Relaxed surfaces of CaCoSi2 (P21/m)

Miller indices refer to the conventional cell with roughly a = 4.4 Å, b = 3.9 Å, c = 7.9 Å, beta = 103.2°. A slab's termination, or an adsorbate's site, needn't be the most stable one. Unless it was free, the lattice is the bulk crystal's, which may come from another functional.

A (100) slab (4 Ca, 4 Co and 8 Si atoms), relaxed in RPBE:
16
Lattice="3.9659 0 0 0 8.0251 0 0 0 22.8182" pbc="T T F"
Ca 0.991 5.246 7.709
Si 2.974 2.869 8.006
Si 0.991 0.221 8.934
Co 0.991 2.506 8.883
Si 2.974 6.82 9.307
Co 2.974 4.472 9.775
Si 0.991 3.766 10.708
Ca 2.974 1.482 11.035
Ca 0.991 6.543 11.783
Si 2.974 4.259 12.11
Co 0.991 3.553 13.043
Si 0.991 1.205 13.511
Co 2.974 5.519 13.935
Si 2.974 7.804 13.885
Si 0.991 5.157 14.812
Ca 2.974 2.779 15.109

A (100) slab with N added as an adsorbate (8 Ca, 8 Co, 1 N and 16 Si atoms), relaxed in RPBE with the first 18 atoms held:
33
Lattice="7.9319 0 0 0 8.0251 0 0 0 22.8182" pbc="T T F"
Ca 0.991 5.246 6.459
Ca 4.957 5.246 6.459
Si 2.974 2.869 6.756
Si 6.94 2.869 6.756
Co 0.991 2.506 7.633
Co 4.957 2.506 7.633
Si 0.991 0.221 7.684
Si 4.957 0.221 7.684
Si 2.974 6.82 8.057
Si 6.94 6.82 8.057
Co 2.974 4.472 8.525
Co 6.94 4.472 8.525
Si 0.991 3.766 9.458
Si 4.957 3.766 9.458
Ca 2.974 1.482 9.785
Ca 6.94 1.482 9.785
Ca 0.991 6.543 10.533
Ca 4.957 6.543 10.533
Si 2.974 4.25 10.858
Si 6.941 4.257 10.87
Co 4.956 3.546 11.788
Co 0.992 3.589 11.8
Si 4.999 1.205 12.221
Si 1 1.247 12.308
Si 6.895 7.822 12.593
Co 3.005 5.478 12.69
Co 6.967 5.541 12.681
Si 3.021 7.714 12.776
Si 1.014 5.177 13.568
Si 4.991 5.194 13.563
N 2.032 0.788 13.71
Ca 6.945 2.797 13.881
Ca 2.997 2.807 13.985

A (100) slab with N added as an adsorbate (8 Ca, 8 Co, 1 N and 16 Si atoms), relaxed in RPBE with the first 18 atoms held:
33
Lattice="7.9319 0 0 0 8.0251 0 0 0 22.8182" pbc="T T F"
Ca 0.991 5.246 6.459
Ca 4.957 5.246 6.459
Si 2.974 2.869 6.756
Si 6.94 2.869 6.756
Co 0.991 2.506 7.633
Co 4.957 2.506 7.633
Si 0.991 0.221 7.684
Si 4.957 0.221 7.684
Si 2.974 6.82 8.057
Si 6.94 6.82 8.057
Co 2.974 4.472 8.525
Co 6.94 4.472 8.525
Si 0.991 3.766 9.458
Si 4.957 3.766 9.458
Ca 2.974 1.482 9.785
Ca 6.94 1.482 9.785
Ca 0.991 6.543 10.533
Ca 4.957 6.543 10.533
Si 2.982 4.255 10.888
Si 6.933 4.255 10.888
Co 0.991 3.544 11.747
Co 4.957 3.533 11.786
Si 0.991 1.197 12.182
Si 4.957 1.235 12.334
Si 2.986 7.824 12.616
Si 6.929 7.824 12.616
Co 2.933 5.557 12.679
Co 6.982 5.557 12.679
Si 4.957 5.254 13.44
Si 0.991 4.997 13.768
Ca 2.879 2.765 14.121
Ca 7.036 2.765 14.121
N 0.991 3.74 14.893
